Relaxed surfaces of FeSi2 (Cmce)

Miller indices refer to the conventional cell with roughly a = 9.9 Å, b = 7.8 Å, c = 7.8 Å. A slab's termination, or an adsorbate's site, needn't be the most stable one. Unless it was free, the lattice is the bulk crystal's, which may come from another functional.

A (110) slab (16 Fe and 32 Si atoms), relaxed in r2SCAN:
48
Lattice="6.2386 0 0 0 7.7549 0 0 0 25.2629" pbc="T T F"
Si 5.984 1.71 7.245
Si 2.916 0.409 7.301
Si 3.222 4.263 7.451
Si 0.181 5.986 7.596
Fe 1.809 2.398 7.795
Fe 5.487 3.838 7.944
Fe 4.939 7.723 8.288
Fe 2.388 6.261 8.434
Si 4.03 2.131 8.54
Si 0.97 0.303 8.723
Si 1.234 4.28 8.974
Si 4.49 5.611 9.093
Si 2.084 2.117 10.097
Si 5.347 3.498 10.208
Si 5.557 7.364 10.476
Si 2.517 5.635 10.628
Fe 4.192 1.459 10.768
Fe 1.601 0.003 10.919
Fe 1.093 3.879 11.315
Fe 4.736 5.337 11.469
Si 0.18 1.759 11.59
Si 3.362 3.496 11.749
Si 3.587 7.373 12.037
Si 0.608 5.995 12.13
Si 4.461 1.76 13.133
Si 1.482 0.382 13.226
Si 1.707 4.259 13.514
Si 4.889 5.996 13.673
Fe 0.333 2.418 13.793
Fe 3.976 3.875 13.948
Fe 3.468 7.752 14.344
Fe 0.877 6.296 14.495
Si 2.553 2.119 14.635
Si 5.751 0.391 14.787
Si 5.96 4.256 15.055
Si 2.985 5.638 15.166
Si 0.579 2.144 16.17
Si 3.835 3.475 16.289
Si 4.099 7.452 16.539
Si 1.04 5.624 16.723
Fe 2.682 1.494 16.829
Fe 0.13 0.032 16.975
Fe 5.821 3.917 17.319
Fe 3.26 5.357 17.468
Si 4.888 1.768 17.667
Si 1.848 3.492 17.812
Si 5.323 6.045 18.018
Si 2.153 7.346 17.962

A (101) slab (32 Fe and 64 Si atoms), relaxed in r2SCAN:
96
Lattice="7.7042 0 0 0 12.5086 0 0 0 25.3502" pbc="T T F"
Si 1.717 5.987 7.248
Si 5.988 12.241 7.248
Si 7.292 3.002 7.336
Si 0.412 9.256 7.336
Si 3.474 3.319 7.477
Si 4.23 9.573 7.477
Si 1.745 0.223 7.715
Si 5.959 6.477 7.715
Fe 5.328 1.852 7.797
Fe 2.376 8.107 7.797
Fe 3.822 5.573 7.976
Fe 3.882 11.828 7.976
Fe 7.692 5.01 8.333
Fe 0.012 11.264 8.333
Fe 1.484 2.453 8.501
Si 5.557 4.143 8.508
Fe 6.22 8.707 8.501
Si 2.147 10.397 8.508
Si 7.396 1.053 8.725
Si 0.308 7.307 8.725
Si 3.479 1.333 8.998
Si 4.225 7.587 8.998
Si 2.092 4.56 9.186
Si 5.613 10.815 9.186
Si 5.584 2.151 10.104
Si 2.12 8.406 10.104
Si 4.193 5.441 10.244
Si 3.512 11.695 10.244
Si 0.328 5.644 10.523
Si 7.376 11.899 10.523
Si 2.096 2.598 10.716
Si 5.609 8.852 10.716
Fe 6.201 4.271 10.777
Fe 1.504 10.525 10.777
Fe 7.688 1.689 10.952
Fe 0.017 7.943 10.952
Fe 3.844 1.188 11.356
Fe 3.86 7.443 11.356
Fe 2.354 4.855 11.529
Fe 5.35 11.109 11.529
Si 1.743 0.262 11.601
Si 5.961 6.516 11.601
Si 4.187 3.48 11.782
Si 3.517 9.735 11.782
Si 0.326 3.698 12.065
Si 7.378 9.952 12.065
Si 5.948 0.734 12.189
Si 1.756 6.988 12.189
Si 5.948 4.542 13.161
Si 1.756 10.796 13.161
Si 0.326 1.578 13.285
Si 7.378 7.832 13.285
Si 4.187 1.795 13.568
Si 3.517 8.05 13.568
Si 1.743 5.014 13.749
Si 5.961 11.268 13.749
Fe 2.354 0.421 13.821
Fe 5.35 6.675 13.821
Fe 3.844 4.087 13.994
Fe 3.86 10.342 13.994
Fe 7.688 3.587 14.399
Fe 0.017 9.841 14.399
Fe 6.201 1.005 14.574
Si 2.096 2.678 14.635
Fe 1.504 7.259 14.574
Si 5.609 8.932 14.635
Si 7.376 5.886 14.827
Si 0.328 12.14 14.827
Si 3.512 6.089 15.106
Si 4.193 12.344 15.106
Si 5.584 3.124 15.246
Si 2.12 9.379 15.246
Si 2.092 0.715 16.165
Si 5.613 6.97 16.165
Si 3.479 3.943 16.352
Si 4.225 10.197 16.352
Si 7.396 4.223 16.625
Si 0.308 10.477 16.625
Si 5.557 1.133 16.842
Fe 1.484 2.823 16.849
Si 2.147 7.387 16.842
Fe 6.22 9.077 16.849
Fe 7.692 0.266 17.017
Fe 0.012 6.52 17.017
Fe 3.882 5.957 17.374
Fe 3.822 12.211 17.374
Fe 5.328 3.423 17.553
Si 1.745 5.053 17.636
Fe 2.376 9.678 17.553
Si 5.959 11.307 17.636
Si 3.474 1.957 17.873
Si 4.23 8.211 17.873
Si 7.292 2.274 18.014
Si 0.412 8.528 18.014
Si 5.988 5.543 18.103
Si 1.717 11.797 18.103

A (211) slab (48 Fe and 96 Si atoms), relaxed in r2SCAN:
144
Lattice="10.9313 0 0 -0.0717 14.6906 0 0 0 24.1375" pbc="T T F"
Fe 0.008 1.582 7.175
Si 1.21 3.607 7.245
Si 9.713 3.58 7.254
Fe 5.419 13.228 7.345
Si 9.191 0.16 7.443
Si 1.228 7.261 7.352
Si 4.147 7.273 7.383
Si 6.399 11.131 7.401
Si 9.906 11.189 7.416
Fe 10.847 13.318 7.368
Si 1.736 0.111 7.451
Si 3.621 3.941 7.585
Si 7.203 3.96 7.589
Si 6.437 7.628 7.599
Si 9.843 7.668 7.556
Fe 0.504 9.437 7.562
Fe 4.857 9.407 7.588
Si 4.153 0.454 7.674
Si 6.702 0.471 7.735
Si 1.432 11.612 7.701
Fe 5.397 5.412 7.756
Fe 10.884 5.489 7.806
Si 3.872 11.548 7.774
Fe 5.414 2.493 7.926
Fe 8.151 10.971 8.919
Fe 2.682 7.959 9.007
Si 9.666 1.924 9.097
Si 1.23 1.952 9.098
Fe 8.142 7.944 9.073
Si 6.884 12.991 9.053
Si 9.353 13.015 9.055
Si 3.663 5.791 9.211
Si 7.178 5.81 9.155
Si 6.422 9.497 9.245
Si 9.881 9.476 9.238
Fe 8.797 4.052 9.348
Si 3.689 2.276 9.421
Si 7.154 2.288 9.391
Fe 2.043 4.085 9.389
Si 0.893 13.377 9.424
Si 4.397 13.37 9.394
Si 1.419 9.891 9.547
Fe 2.714 0.165 9.623
Fe 8.17 0.186 9.613
Si 1.172 6.211 9.576
Si 9.622 6.192 9.552
Si 3.903 9.863 9.594
Fe 2.644 11.915 9.806
Fe 5.436 5.607 10.688
Si 4.171 7.658 10.837
Fe 5.431 2.644 10.903
Fe 10.891 2.645 10.92
Si 6.644 7.66 10.872
Si 6.887 11.304 10.924
Si 9.376 11.343 10.926
Si 0.969 0.514 11.083
Si 4.475 0.505 11.053
Si 7.186 4.135 11.081
Si 3.683 4.15 11.087
Si 1.676 8.048 11.187
Si 9.104 8.062 11.209
Fe 6.027 13.438 11.165
Fe 10.197 13.475 11.203
Si 0.888 11.695 11.282
Si 4.393 11.692 11.256
Si 6.922 0.886 11.408
Si 9.393 0.911 11.419
Si 9.63 4.536 11.416
Fe 5.392 9.546 11.385
Fe 10.861 9.556 11.379
Si 1.18 4.537 11.454
Fe 10.852 6.585 11.576
Fe 2.722 0.303 12.562
Si 1.464 2.352 12.684
Si 3.944 2.353 12.722
Si 4.182 5.977 12.718
Si 6.653 6.002 12.729
Fe 2.642 12.023 12.759
Fe 8.111 12.033 12.752
Fe 3.306 8.104 12.935
Si 1.683 9.884 12.856
Si 9.11 9.887 12.881
Si 4.399 13.517 12.928
Fe 7.476 8.141 12.972
Si 0.896 13.531 12.951
Si 9.892 2.738 13.051
Si 6.389 2.754 13.056
Si 1.674 6.375 13.055
Si 9.1 6.383 13.084
Fe 2.684 4.243 13.217
Fe 8.143 4.244 13.234
Si 4.127 10.236 13.212
Si 6.616 10.275 13.214
Si 6.858 13.919 13.266
Si 9.331 13.921 13.3
Fe 8.139 1.281 13.449
Fe 10.858 9.664 14.331
Fe 5.404 6.703 14.524
Fe 10.86 6.724 14.515
Si 9.6 11.716 14.543
Si 1.471 0.678 14.561
Si 3.952 0.697 14.585
Si 1.153 11.688 14.59
Fe 0.6 2.803 14.749
Si 6.42 4.601 14.747
Si 9.886 4.612 14.717
Si 1.678 8.202 14.714
Si 9.106 8.209 14.744
Fe 4.777 2.837 14.789
Si 9.912 1.098 14.927
Si 3.622 12.103 14.9
Si 7.081 12.082 14.893
Si 6.397 1.078 14.982
Si 1.413 4.937 15.04
Si 3.908 4.965 15.041
Si 4.15 8.564 15.083
Si 6.619 8.588 15.085
Fe 5.361 13.636 15.064
Fe 10.821 13.62 15.13
Fe 5.351 10.608 15.219
Fe 8.16 4.395 16.211
Fe 2.69 1.399 16.331
Fe 8.177 1.476 16.382
Si 6.872 6.417 16.402
Si 1.139 9.967 16.436
Si 9.63 10.031 16.364
Si 6.371 2.928 16.549
Si 9.422 6.434 16.464
Fe 8.646 12.172 16.55
Si 7.066 13.951 16.538
Si 9.953 2.947 16.553
Fe 2.068 12.142 16.576
Si 3.66 13.911 16.581
Si 4.383 6.729 16.694
Si 0.907 6.777 16.686
Si 3.596 10.39 16.721
Si 7.103 10.448 16.737
Fe 2.655 8.261 16.77
Fe 8.084 8.351 16.792
Si 1.343 14.318 16.786
Si 9.356 14.307 16.755
Si 1.433 3.282 16.893
Si 3.861 3.309 16.883
Fe 2.635 5.306 16.963

A (201) slab (24 Fe and 48 Si atoms), relaxed in r2SCAN:
72
Lattice="7.7042 0 0 -3.8521 9.1771 0 0 0 26.7986" pbc="T T F"
Si 3.398 8.696 7.212
Si -0.447 8.714 7.261
Fe -0.014 1.668 7.609
Si 5.543 1.021 7.986
Fe 1.459 7.817 8.032
Si 2.09 5.633 8.203
Si 2.079 1.671 8.45
Si -2.115 6.225 8.446
Fe -2.368 8.645 8.448
Fe -0.015 5.459 9.029
Si 4.185 2.833 9.1
Si 0.352 3.191 9.242
Si 3.55 7.344 9.173
Si -0.367 7.683 9.413
Fe 3.838 5.06 9.53
Fe 6.213 1.906 10.019
Si -1.758 4.29 10.01
Si 1.736 8.848 10.115
Si 2.098 0.309 10.533
Si 1.738 4.902 10.499
Fe 2.375 2.688 10.567
Fe 3.843 8.686 11.047
Si 4.206 1.491 11.235
Si -0.353 6.073 11.229
Si 0.335 1.806 11.401
Si 3.51 6.366 11.415
Fe -0.009 8.35 11.61
Fe 5.34 5.161 12.108
Si -2.115 7.556 12.136
Si 5.96 2.943 12.172
Si 2.102 8.198 12.54
Si 1.747 3.571 12.605
Fe 1.49 5.966 12.626
Fe 3.858 2.792 13.132
Si 0.335 0.192 13.275
Si -0.344 4.744 13.321
Si 4.197 0.49 13.477
Si 3.517 5.042 13.523
Fe -0.006 2.442 13.666
Si 2.105 1.663 14.193
Fe -1.49 8.444 14.173
Si -2.102 6.213 14.259
Si 5.596 2.291 14.626
Fe 6.216 0.073 14.69
Si 2.115 6.855 14.662
Fe 0.009 6.06 15.189
Si 3.517 3.428 15.397
Si 4.194 8.045 15.384
Si -0.354 3.742 15.564
Si 0.353 8.338 15.57
Fe 3.862 5.725 15.751
Fe 1.478 2.546 16.231
Si 2.114 0.331 16.3
Si 1.754 4.924 16.266
Si -1.736 5.563 16.684
Si 5.611 0.943 16.788
Fe 5.343 3.328 16.78
Fe 0.014 0.174 17.269
Si 0.367 6.728 17.386
Si 3.5 2.043 17.557
Si 4.154 7.066 17.625
Si -0.333 2.401 17.699
Fe 0.015 8.952 17.77
Si 1.773 3.563 18.349
Fe 2.368 5.766 18.351
Si 2.115 8.186 18.352
Si -2.09 8.778 18.595
Si -1.691 4.213 18.812
Fe -1.459 6.594 18.767
Fe 3.866 3.566 19.19
Si 0.447 5.697 19.538
Si 4.306 5.714 19.587
